Relaxed structures from a DFT study of the coincidence interface of NiAl(110) with O-terminated α-quartz SiO2(0001)

They can include metastable forms and reference structures, such as a clean host or a free molecule. Learned potentials proposed many of the starting structures, and made any amorphous part.

A slab (Al62Ni62O96Si40), relaxed in r2SCAN with the first 24 atoms held:
260
Lattice="8.5906 0 0 0 20.2483 0 0 0 29.8395" pbc="T T F"
Si 1.661 1.992 22.673
Si 5.957 4.523 22.673
Si 1.661 7.054 22.673
Si 5.957 9.585 22.673
Si 1.661 12.116 22.673
Si 5.957 14.647 22.673
Si 1.661 17.178 22.673
Si 5.957 19.709 22.673
O 1.901 0.489 23.312
O 6.196 3.02 23.312
O 1.901 5.551 23.312
O 6.196 8.082 23.312
O 1.901 10.613 23.312
O 6.196 13.144 23.312
O 1.901 15.675 23.312
O 6.196 18.206 23.312
O 5.451 0.489 23.84
O 1.155 3.02 23.84
O 5.451 5.551 23.84
O 1.155 8.082 23.84
O 5.451 10.613 23.84
O 1.155 13.144 23.84
O 5.451 15.675 23.84
O 1.155 18.206 23.84
Al 7.224 1.342 6.242
Al 7.272 5.47 6.231
Al 1.546 1.341 6.258
Al 4.411 1.34 6.258
Ni 0.099 3.406 6.327
Ni 2.978 3.404 6.34
Ni 5.827 3.414 6.316
Al 1.54 5.467 6.262
Al 4.395 5.467 6.252
Al 1.552 9.508 6.385
Al 4.405 9.522 6.375
Al 7.243 9.511 6.377
Al 1.517 13.525 6.441
Al 7.278 13.535 6.435
Al 1.521 17.584 6.431
Al 4.398 17.555 6.439
Al 7.249 17.566 6.425
Ni 0.105 7.482 6.509
Ni 2.99 7.484 6.522
Ni 5.818 7.481 6.52
Al 4.385 13.544 6.464
Ni 0.105 11.507 6.644
Ni 2.957 11.521 6.649
Ni 5.832 11.541 6.627
Ni 5.825 15.542 6.64
Ni 0.115 15.56 6.621
Ni 2.937 15.557 6.646
Ni 0.068 19.594 6.575
Ni 2.986 19.587 6.578
Ni 5.82 19.577 6.602
Al 1.546 3.423 8.223
Al 4.423 3.409 8.246
Al 7.238 3.412 8.228
Ni 0.065 1.402 8.293
Ni 5.858 5.436 8.326
Ni 2.998 1.386 8.365
Ni 5.82 1.369 8.407
Ni 0.108 5.448 8.395
Ni 2.961 5.441 8.39
Al 1.552 7.459 8.419
Al 7.244 7.463 8.428
Al 4.422 7.464 8.458
Ni 0.098 9.471 8.457
Ni 3.003 9.485 8.533
Ni 5.811 9.496 8.509
Al 7.302 15.557 8.519
Al 1.521 19.609 8.469
Al 4.393 19.583 8.532
Al 7.249 19.593 8.526
Al 1.528 11.491 8.575
Al 4.409 11.524 8.552
Al 7.249 11.507 8.552
Ni 0.087 13.508 8.599
Ni 2.926 13.527 8.555
Ni 5.862 13.535 8.566
Al 1.502 15.556 8.561
Al 4.356 15.556 8.552
Ni 0.064 17.605 8.572
Ni 2.966 17.59 8.55
Ni 5.831 17.566 8.591
Ni 0.081 3.403 10.136
Al 1.492 1.439 10.239
Ni 3.004 3.45 10.186
Ni 5.855 3.365 10.272
Al 4.495 5.404 10.3
Al 4.375 1.407 10.409
Al 7.29 1.368 10.353
Al 7.27 5.422 10.385
Ni 3.003 7.422 10.435
Ni 0.085 7.465 10.375
Al 7.272 9.459 10.445
Ni 5.906 15.551 10.4
Al 1.429 5.434 10.5
Al 1.539 9.427 10.472
Al 4.404 13.573 10.493
Al 1.514 17.589 10.485
Ni 5.871 7.418 10.642
Al 4.398 9.424 10.579
Ni 0.034 11.482 10.61
Ni 3.022 11.467 10.577
Ni 5.822 11.498 10.64
Al 1.497 13.513 10.574
Ni 2.811 15.535 10.628
Ni 0.061 15.584 10.626
Al 4.39 17.555 10.594
Ni 0.125 19.599 10.588
Ni 2.91 19.605 10.566
Ni 5.805 19.614 10.599
Al 7.289 13.527 10.652
Al 7.218 17.616 10.666
Ni 2.722 1.399 12.137
Ni 1.531 3.49 12.118
Ni 3.084 5.448 12.094
Ni 0.193 1.452 12.192
Ni 5.905 1.499 12.226
Al 7.585 3.541 12.27
Ni 5.818 5.155 12.297
Ni 3.009 13.422 12.335
Ni 4.514 15.591 12.272
Ni 0.129 9.421 12.358
Ni 2.818 9.431 12.436
Ni 5.977 9.44 12.387
Ni 5.757 13.502 12.407
Ni 2.829 17.494 12.39
Ni 0.263 17.591 12.417
Al 4.085 3.356 12.521
Ni 1.511 7.317 12.462
Al 1.507 11.48 12.528
Al 7.503 7.18 12.606
Ni 0.218 13.629 12.561
Al 7.084 15.619 12.612
Ni 5.644 17.849 12.621
Al 4.284 19.858 12.637
Al 4.352 7.348 12.726
Al 7.328 19.672 12.69
Al 4.406 11.321 12.803
Al 7.255 11.502 12.86
Al 1.53 19.628 13.069
Al 2.08 15.415 13.384
Al 1.699 5.146 13.912
O 8.554 0.171 14.028
O 3.141 19.43 14.134
O 4.311 12.557 14.156
O 4.355 2.987 14.324
O 0.688 14.865 14.379
O 6.989 15.954 14.445
Al 6.094 3.56 14.463
O 4.701 7.707 14.485
Al 1.131 8.605 14.528
O 7.275 7.146 14.611
Al 6.453 8.78 14.582
O 7.237 11.819 14.613
Al 5.124 15.846 14.568
O 0.124 5 14.663
O 3.346 14.994 14.704
O 4.895 17.558 14.78
O 7.059 2.239 14.989
O 8.231 9.493 15.147
O 2.628 9.324 15.154
O 2.752 4.896 15.291
Si 8.088 1.076 15.399
Si 3.937 13.58 15.351
Si 8.298 15.646 15.414
Si 3.885 18.653 15.422
Si 8.197 6.186 15.579
Si 3.743 3.734 15.671
Si 3.903 8.501 15.657
Si 8.076 11.055 15.738
O 5.273 14.464 15.904
O 0.841 1.723 16.007
O 5.297 4.349 16.05
O 0.887 7.206 15.988
O 0.406 16.978 16.002
O 5.3 9.404 16.057
O 0.842 11.85 16.051
O 4.752 19.776 16.166
O 2.822 17.88 16.325
O 7.364 0 16.357
O 3.184 12.845 16.539
O 7.713 14.78 16.644
O 3.209 2.66 16.717
O 7.449 5.573 16.85
O 3.4 7.56 16.859
O 7.296 10.703 17.106
Si 1.534 17.332 17.154
Si 6.011 19.909 17.21
Si 1.779 2.086 17.299
Si 1.838 12.262 17.284
Si 6.244 14.614 17.307
Si 1.893 7.229 17.396
Si 6.154 4.792 17.455
Si 6.037 9.811 17.561
O 1.9 15.962 17.913
O 6.207 18.492 17.937
O 1.829 5.779 18.013
O 6.109 13.219 18.028
O 5.715 15.931 18.044
O 2.026 0.719 18.078
O 6.312 8.351 18.14
O 2.11 10.915 18.101
O 1.045 18.506 18.117
O 5.658 0.889 18.162
O 1.119 3.262 18.173
O 6.42 3.404 18.163
O 1.298 8.432 18.245
O 1.249 13.435 18.186
O 5.34 5.87 18.289
O 5.14 10.775 18.445
Si 1.433 14.833 19.016
Si 5.8 17.304 18.983
Si 5.817 2.19 19.111
Si 1.377 4.6 19.074
Si 1.484 9.805 19.129
Si 1.424 19.796 19.053
Si 5.686 7.213 19.168
Si 5.573 12.186 19.185
O 0.004 15.224 19.626
O 4.374 17.638 19.638
O 0.038 0.043 19.686
O 4.371 2.607 19.656
O 8.573 5.058 19.707
O 4.273 7.72 19.704
O 0.032 10.23 19.651
O 4.202 12.765 19.724
O 2.57 4.412 20.111
O 2.557 14.695 20.142
O 6.932 17.127 20.085
O 2.583 19.463 20.091
O 6.891 1.93 20.245
O 6.83 6.928 20.228
O 6.777 11.979 20.203
O 2.532 9.572 20.295
Si 7.997 16.159 20.849
Si 3.733 18.584 20.84
Si 8.009 0.955 20.903
Si 3.702 3.503 20.867
Si 7.991 6.01 20.916
Si 3.669 8.617 20.946
Si 7.971 11.099 20.895
Si 3.627 13.737 20.91
O 0.589 1.905 21.434
O 4.865 4.458 21.428
O 0.588 6.96 21.415
O 4.864 9.546 21.446
O 0.543 12.046 21.447
O 4.845 14.616 21.448
O 0.58 17.079 21.425
O 4.883 19.556 21.406
O 3.021 2.551 21.945
O 7.294 15.211 21.918
O 7.329 0.001 21.979
O 7.34 5.064 22.01
O 3.035 7.615 21.999
O 7.331 10.1 21.954
O 2.976 12.762 21.98
O 3.042 17.676 21.952

A slab (Al62Ni62O96Si40), relaxed in r2SCAN with the first 24 atoms held:
260
Lattice="8.5906 0 0 0 20.2483 0 0 0 29.8395" pbc="T T F"
Si 1.661 1.992 22.673
Si 5.957 4.523 22.673
Si 1.661 7.054 22.673
Si 5.957 9.585 22.673
Si 1.661 12.116 22.673
Si 5.957 14.647 22.673
Si 1.661 17.178 22.673
Si 5.957 19.709 22.673
O 1.901 0.489 23.312
O 6.196 3.02 23.312
O 1.901 5.551 23.312
O 6.196 8.082 23.312
O 1.901 10.613 23.312
O 6.196 13.144 23.312
O 1.901 15.675 23.312
O 6.196 18.206 23.312
O 5.451 0.489 23.84
O 1.155 3.02 23.84
O 5.451 5.551 23.84
O 1.155 8.082 23.84
O 5.451 10.613 23.84
O 1.155 13.144 23.84
O 5.451 15.675 23.84
O 1.155 18.206 23.84
Al 1.764 1.011 6.304
Al 4.643 1.002 6.313
Al 7.47 1.002 6.306
Al 1.75 5.088 6.344
Al 4.626 5.085 6.343
Al 7.499 5.094 6.316
Al 1.777 9.13 6.393
Al 4.621 9.133 6.373
Al 7.461 9.135 6.39
Al 1.747 13.165 6.405
Al 4.611 13.183 6.403
Al 7.492 13.169 6.404
Al 1.747 17.22 6.369
Al 4.63 17.207 6.384
Al 7.489 17.211 6.39
Ni 0.314 3.05 6.453
Ni 3.198 3.048 6.464
Ni 6.069 3.05 6.453
Ni 0.325 19.247 6.55
Ni 3.197 19.239 6.549
Ni 0.325 7.116 6.553
Ni 3.203 7.096 6.559
Ni 6.046 7.105 6.562
Ni 0.331 11.138 6.608
Ni 3.192 11.152 6.611
Ni 6.032 11.167 6.589
Ni 0.322 15.193 6.605
Ni 3.174 15.2 6.587
Ni 6.061 15.188 6.596
Ni 6.059 19.226 6.573
Ni 0.306 1.029 8.391
Ni 3.202 1.029 8.403
Al 4.657 3.043 8.364
Al 7.475 3.043 8.378
Al 1.749 3.059 8.353
Ni 6.096 5.07 8.424
Ni 6.078 1.007 8.467
Ni 0.322 5.078 8.514
Ni 3.173 5.069 8.464
Al 1.77 7.091 8.463
Al 4.636 7.091 8.49
Al 7.467 7.097 8.47
Ni 0.321 9.12 8.473
Ni 3.223 9.118 8.527
Ni 6.02 9.129 8.51
Al 1.768 11.132 8.531
Al 7.457 11.144 8.501
Al 4.621 11.159 8.531
Ni 0.315 13.146 8.539
Ni 3.183 13.177 8.507
Ni 6.047 13.177 8.53
Al 1.738 15.189 8.514
Al 4.602 15.199 8.498
Al 7.508 15.191 8.526
Ni 0.328 17.234 8.513
Ni 3.185 17.227 8.477
Ni 6.064 17.216 8.519
Al 4.627 19.233 8.478
Al 7.499 19.24 8.487
Al 1.759 19.252 8.461
Al 1.754 1.053 10.332
Ni 0.29 3.01 10.332
Ni 3.221 3.089 10.29
Al 4.597 1.023 10.392
Ni 6.092 3 10.449
Al 4.699 5.04 10.36
Ni 0.296 7.104 10.414
Al 7.47 9.099 10.443
Al 7.52 0.989 10.472
Al 7.509 5.045 10.517
Ni 3.223 7.067 10.48
Al 1.78 9.075 10.465
Ni 0.264 11.109 10.522
Al 1.739 13.148 10.485
Al 4.612 13.216 10.523
Al 7.478 13.17 10.52
Ni 3.115 15.171 10.521
Ni 6.065 15.23 10.463
Al 1.768 17.22 10.46
Al 4.588 17.19 10.489
Al 7.515 17.224 10.518
Ni 0.351 19.237 10.548
Ni 3.188 19.222 10.524
Ni 6.08 19.241 10.52
Al 1.654 5.071 10.586
Al 4.6 9.083 10.565
Ni 3.247 11.149 10.589
Ni 6.029 11.137 10.596
Ni 6.073 7.051 10.654
Ni 0.343 15.198 10.656
Ni 3.083 1.012 12.192
Ni 5.946 1.072 12.248
Ni 1.754 3.114 12.245
Ni 3.294 5.129 12.165
Ni 0.516 1.007 12.305
Ni 0.354 9.078 12.317
Ni 6.068 13.114 12.349
Ni 3.112 17.02 12.35
Ni 5.999 17.305 12.326
Ni 6.021 4.875 12.359
Ni 3.071 9.105 12.441
Ni 6.134 9.113 12.373
Ni 3.112 13.07 12.358
Ni 0.352 13.223 12.38
Ni 4.696 15.146 12.443
Ni 0.441 17.215 12.381
Ni 1.698 7.015 12.481
Al 1.717 11.12 12.492
Al 4.304 3.028 12.579
Al 7.787 3.074 12.587
Al 7.351 15.218 12.642
Al 4.618 19.304 12.61
Al 7.651 6.915 12.656
Al 7.487 11.095 12.741
Al 1.906 19.128 12.731
Al 7.549 19.26 12.729
Al 4.581 7.025 12.788
Al 4.636 11.051 12.884
Al 1.907 15.106 13.33
Al 1.771 4.936 13.9
O 8.358 0.089 14.016
O 3.375 14.17 14.027
O 3.368 19.02 14.002
O 4.493 2.842 14.423
O 7.527 11.65 14.421
O 4.769 12.013 14.409
O 7.211 15.796 14.423
O 7.267 2.419 14.481
Al 6.086 3.766 14.468
Al 1.206 8.433 14.528
Al 5.406 15.898 14.529
O 7.413 6.983 14.635
O 4.832 7.467 14.551
Al 6.566 8.598 14.604
O 0.224 4.833 14.723
O 1.027 14.975 14.844
O 2.741 9.133 15.073
O 8.323 9.328 15.205
Si 4.109 13.248 15.195
Si 8.012 1.124 15.252
O 2.836 4.78 15.286
O 4.864 17.273 15.356
Si 3.843 18.484 15.529
Si 8.321 6.038 15.626
Si 4.004 8.336 15.645
Si 8.374 15.619 15.599
Si 3.788 3.602 15.708
Si 8.19 10.932 15.683
O 5.173 14.46 15.779
O 0.723 1.748 15.978
O 0.989 7.083 16.006
O 5.375 9.278 16.018
O 0.935 11.727 16.039
O 5.323 4.295 16.118
O 4.589 19.732 16.221
O 7.077 0.311 16.269
O 0.132 17.039 16.274
O 2.53 18.002 16.284
O 3.251 12.764 16.451
O 3.164 2.549 16.718
O 7.62 14.689 16.686
O 7.518 5.455 16.877
O 3.479 7.479 16.898
O 7.288 10.707 17.005
Si 1.922 12.225 17.242
Si 5.876 19.948 17.206
Si 1.695 2.046 17.274
Si 6.109 14.606 17.254
Si 1.407 17.359 17.254
Si 1.966 7.18 17.427
Si 6.204 4.736 17.515
Si 6.076 9.775 17.511
O 1.895 15.968 17.908
O 6.237 18.534 17.891
O 1.913 0.668 18.033
O 5.919 13.211 17.964
O 5.64 15.942 17.995
O 1.871 5.74 18.058
O 6.37 8.335 18.14
O 2.179 10.907 18.119
O 1.32 13.424 18.11
O 1.102 3.243 18.174
O 6.43 3.325 18.191
O 1.357 8.418 18.215
O 5.521 0.842 18.261
O 5.419 5.844 18.331
O 0.994 18.454 18.327
O 5.16 10.719 18.396
Si 5.805 17.323 18.92
Si 1.469 14.8 18.986
Si 1.355 4.57 19.096
Si 1.523 9.792 19.113
Si 5.554 12.137 19.146
Si 1.393 19.81 19.121
Si 5.763 2.159 19.163
Si 5.724 7.219 19.18
O 0.061 10.207 19.62
O 0.052 15.167 19.642
O 4.394 17.704 19.6
O 0.015 0.088 19.739
O 4.326 2.654 19.658
O 8.539 5.059 19.687
O 4.298 7.712 19.696
O 4.202 12.64 19.792
O 6.952 17.081 20
O 6.825 11.974 20.094
O 2.612 14.649 20.091
O 2.606 19.556 20.124
O 2.503 4.395 20.181
O 6.818 1.916 20.317
O 6.842 6.958 20.271
O 2.535 9.539 20.304
Si 8.007 16.137 20.819
Si 3.738 18.613 20.827
Si 3.679 3.517 20.898
Si 7.993 6.007 20.922
Si 3.68 8.594 20.947
Si 7.984 11.091 20.85
Si 3.648 13.698 20.908
Si 7.985 0.984 20.953
O 4.849 4.473 21.441
O 0.602 6.945 21.408
O 0.555 12.029 21.432
O 4.858 14.591 21.436
O 0.569 17.069 21.427
O 4.9 19.566 21.405
O 0.568 1.951 21.451
O 4.86 9.537 21.452
O 7.31 10.119 21.916
O 7.284 15.219 21.905
O 3.03 17.684 21.917
O 7.349 0.009 22.034
O 3.036 2.533 21.969
O 7.342 5.052 22.006
O 3.046 7.59 21.997
O 2.975 12.783 22.015

A slab (Al64Ni64O96Si40), relaxed in r2SCAN with the first 24 atoms held:
264
Lattice="8.5906 0 0 0 20.2483 0 0 0 29.8395" pbc="T T F"
Si 1.661 1.992 22.673
Si 5.957 4.523 22.673
Si 1.661 7.054 22.673
Si 5.957 9.585 22.673
Si 1.661 12.116 22.673
Si 5.957 14.647 22.673
Si 1.661 17.178 22.673
Si 5.957 19.709 22.673
O 1.901 0.489 23.312
O 6.196 3.02 23.312
O 1.901 5.551 23.312
O 6.196 8.082 23.312
O 1.901 10.613 23.312
O 6.196 13.144 23.312
O 1.901 15.675 23.312
O 6.196 18.206 23.312
O 5.451 0.489 23.84
O 1.155 3.02 23.84
O 5.451 5.551 23.84
O 1.155 8.082 23.84
O 5.451 10.613 23.84
O 1.155 13.144 23.84
O 5.451 15.675 23.84
O 1.155 18.206 23.84
Al 1.655 14.978 5.93
Al 4.544 14.997 5.915
Al 7.43 14.993 5.92
Al 1.691 10.937 5.987
Al 4.543 10.941 5.978
Al 7.395 10.93 5.959
Ni 3.048 17.036 6.033
Al 1.675 19.093 6.004
Al 4.536 19.077 5.975
Al 7.425 19.078 6.006
Al 1.677 2.867 6.083
Al 4.569 2.864 6.077
Al 7.405 2.869 6.085
Al 1.693 6.886 6.072
Al 4.546 6.881 6.084
Al 7.408 6.891 6.077
Ni 0.229 12.956 6.143
Ni 3.119 12.976 6.14
Ni 5.984 12.98 6.12
Ni 0.254 17.039 6.103
Ni 6.027 17.036 6.068
Ni 3.128 0.844 6.217
Ni 5.983 0.831 6.219
Ni 0.239 0.853 6.22
Ni 0.253 8.914 6.211
Ni 3.118 8.914 6.218
Ni 5.969 8.911 6.21
Ni 0.262 4.879 6.291
Ni 3.121 4.869 6.31
Ni 5.974 4.878 6.309
Al 4.497 17.022 7.869
Al 1.686 12.968 8.042
Al 4.557 12.981 8.04
Ni 3.092 14.98 8.016
Ni 6.01 15.007 8.019
Al 1.669 17.036 8.002
Al 7.463 17.038 8.022
Al 1.669 0.833 8.108
Al 4.579 0.816 8.123
Al 7.395 0.808 8.136
Al 1.695 8.927 8.128
Al 4.547 8.921 8.134
Al 7.393 8.928 8.117
Ni 0.221 10.958 8.068
Ni 3.124 10.957 8.109
Ni 5.982 10.957 8.088
Al 7.38 12.981 8.056
Ni 0.234 14.989 8.105
Ni 5.956 19.032 8.092
Ni 3.131 2.841 8.186
Ni 5.995 2.846 8.249
Ni 0.234 2.856 8.229
Al 1.678 4.861 8.216
Al 4.563 4.87 8.222
Al 7.418 4.881 8.197
Ni 0.262 6.904 8.194
Ni 3.115 6.898 8.226
Ni 5.978 6.916 8.212
Ni 0.279 19.073 8.181
Ni 3.113 19.063 8.152
Ni 5.867 17 9.748
Ni 3.132 16.995 9.874
Ni 3.14 0.805 10.008
Ni 0.225 12.987 9.993
Al 4.569 15.014 9.968
Ni 0.204 0.792 10.103
Ni 0.225 8.981 10.076
Al 1.66 10.975 10.058
Al 4.557 10.956 10.072
Al 7.388 10.969 10.145
Ni 3.151 12.988 10.102
Ni 5.951 12.981 10.118
Al 1.659 15.023 10.073
Ni 0.373 17.039 10.089
Al 7.362 18.984 10.148
Ni 5.979 0.795 10.178
Al 1.726 2.776 10.216
Al 4.547 2.828 10.236
Ni 3.126 4.839 10.207
Ni 6.046 4.867 10.234
Al 1.659 6.891 10.221
Al 4.543 6.88 10.227
Al 7.453 6.908 10.195
Ni 3.152 8.9 10.201
Ni 5.969 8.908 10.188
Al 7.429 15.067 10.175
Al 4.543 18.976 10.237
Al 7.414 2.795 10.263
Ni 0.209 4.849 10.264
Al 1.764 19.066 10.307
Ni 7.126 17.038 11.738
Ni 3.196 15.046 11.835
Ni 3.088 10.947 11.948
Ni 4.645 17.056 11.872
Ni 1.716 0.718 12.027
Ni 6.028 6.859 12.037
Ni 5.834 14.978 11.966
Ni 0.18 18.779 12.042
Al 4.289 0.693 12.102
Ni 0.359 2.824 12.147
Ni 3.077 6.836 12.15
Al 1.619 8.904 12.075
Ni 5.824 10.93 12.07
Ni 0.33 11.114 12.067
Al 7.355 12.993 12.129
Al 1.704 13.095 12.056
Ni 2.16 17.309 12.116
Ni 5.981 2.676 12.151
Ni 3.124 2.861 12.227
Al 4.594 4.825 12.217
Al 1.698 4.874 12.198
Ni 0.235 6.834 12.225
Al 7.413 9.022 12.22
Ni 6.042 19.306 12.229
Al 4.575 8.91 12.384
Al 7.407 4.681 12.494
Al 4.498 13.007 12.477
Al 7.836 0.736 12.569
Al 0.411 15.851 12.673
Al 1.963 19.236 13.709
Al 6.143 17.437 13.812
O 7.693 5.813 13.875
Ni 0.336 8.487 13.946
Ni 0.34 13.203 13.891
Al 3.35 16.264 13.883
O 4.165 8.15 13.963
Al 1.673 10.855 14.051
O 3.033 3.049 14.313
O 0.121 15.127 14.296
Al 5.713 0.276 14.431
O 7.508 0.678 14.423
Al 1.266 2.967 14.378
O 4.391 12.773 14.352
Al 5.194 11.138 14.507
O 3.466 19.579 14.626
O 4.585 17.249 14.825
O 3.177 10.377 14.89
O 2.964 14.934 14.91
O 5.223 1.825 14.969
O 0.442 10.038 15.054
O 6.778 11.652 15.076
O 7.248 17.15 15.086
O 0.946 19.444 15.118
O 0.897 4.448 15.178
Si 3.77 8.896 15.337
Si 8.388 5.586 15.359
Si 4.149 2.876 15.493
Si 0.006 0.351 15.612
Si 3.871 13.801 15.566
Si 8.282 16.051 15.611
Si 4.093 18.56 15.693
O 0.893 1.783 15.843
O 0.538 7.002 15.823
O 4.864 4.267 15.93
O 5.175 9.624 15.928
Si 8.035 11.056 15.865
O 5.464 19.473 16.019
O 1.021 16.809 16.13
O 0.51 12.274 16.178
O 5.179 14.477 16.18
O 2.957 7.947 16.33
O 7.274 5.178 16.439
O 3.058 12.839 16.573
O 7.648 15.098 16.746
O 3.317 2.31 16.762
O 7.74 0.047 16.928
O 3.239 18.018 16.907
Si 5.936 4.583 17.139
Si 1.624 7.287 17.068
O 7.494 10.195 17.103
Si 1.833 2.056 17.302
Si 1.706 12.373 17.347
Si 5.995 9.695 17.431
Si 6.224 14.673 17.408
Si 1.858 17.281 17.437
Si 6.322 19.766 17.483
O 1.896 5.881 17.805
O 6.232 3.186 17.892
O 6.009 8.202 17.946
O 1.763 0.646 18.016
O 1.878 10.902 17.955
O 1.238 3.323 18.052
O 1.099 8.402 18.081
O 6.356 13.237 18.106
O 6.338 18.328 18.125
O 5.369 5.692 18.151
O 2.186 15.946 18.247
O 5.555 0.669 18.259
O 5.279 10.817 18.312
O 1.08 18.38 18.3
O 1.244 13.477 18.381
O 5.641 15.829 18.357
Si 1.499 4.71 18.912
Si 5.764 2.111 19.035
Si 5.658 7.026 19.04
Si 1.427 9.714 19.007
Si 1.356 19.755 19.129
Si 5.675 12.182 19.15
Si 1.475 14.844 19.222
Si 5.752 17.219 19.187
O 0.117 5.081 19.627
O 4.36 2.532 19.671
O 0.07 10.125 19.744
O 4.278 12.762 19.685
O 0.017 15.326 19.684
O 4.315 17.707 19.69
O 4.305 7.47 19.759
O 8.556 20.2 19.769
O 2.688 4.476 19.951
O 6.904 6.874 20.023
O 2.647 9.444 20.002
O 6.926 1.948 20.114
O 2.581 19.6 20.135
O 6.791 11.895 20.246
O 2.5 14.587 20.406
O 6.814 17.117 20.361
Si 3.703 3.52 20.815
Si 8.019 5.984 20.822
Si 7.977 0.988 20.902
Si 3.709 8.535 20.851
Si 8.003 11.048 20.926
Si 3.7 18.669 20.877
Si 3.686 13.63 20.951
Si 7.985 16.169 20.95
O 0.574 1.906 21.434
O 4.857 4.441 21.433
O 0.566 6.941 21.43
O 4.891 9.477 21.401
O 0.563 12.042 21.442
O 4.883 14.573 21.44
O 4.876 19.611 21.422
O 0.569 17.125 21.457
O 2.965 2.61 21.897
O 7.307 5.053 21.907
O 7.295 0.08 22.008
O 2.991 7.676 21.982
O 7.362 10.096 22.03
O 3.065 12.62 22.013
O 7.357 15.158 22.007
O 3.023 17.737 21.974
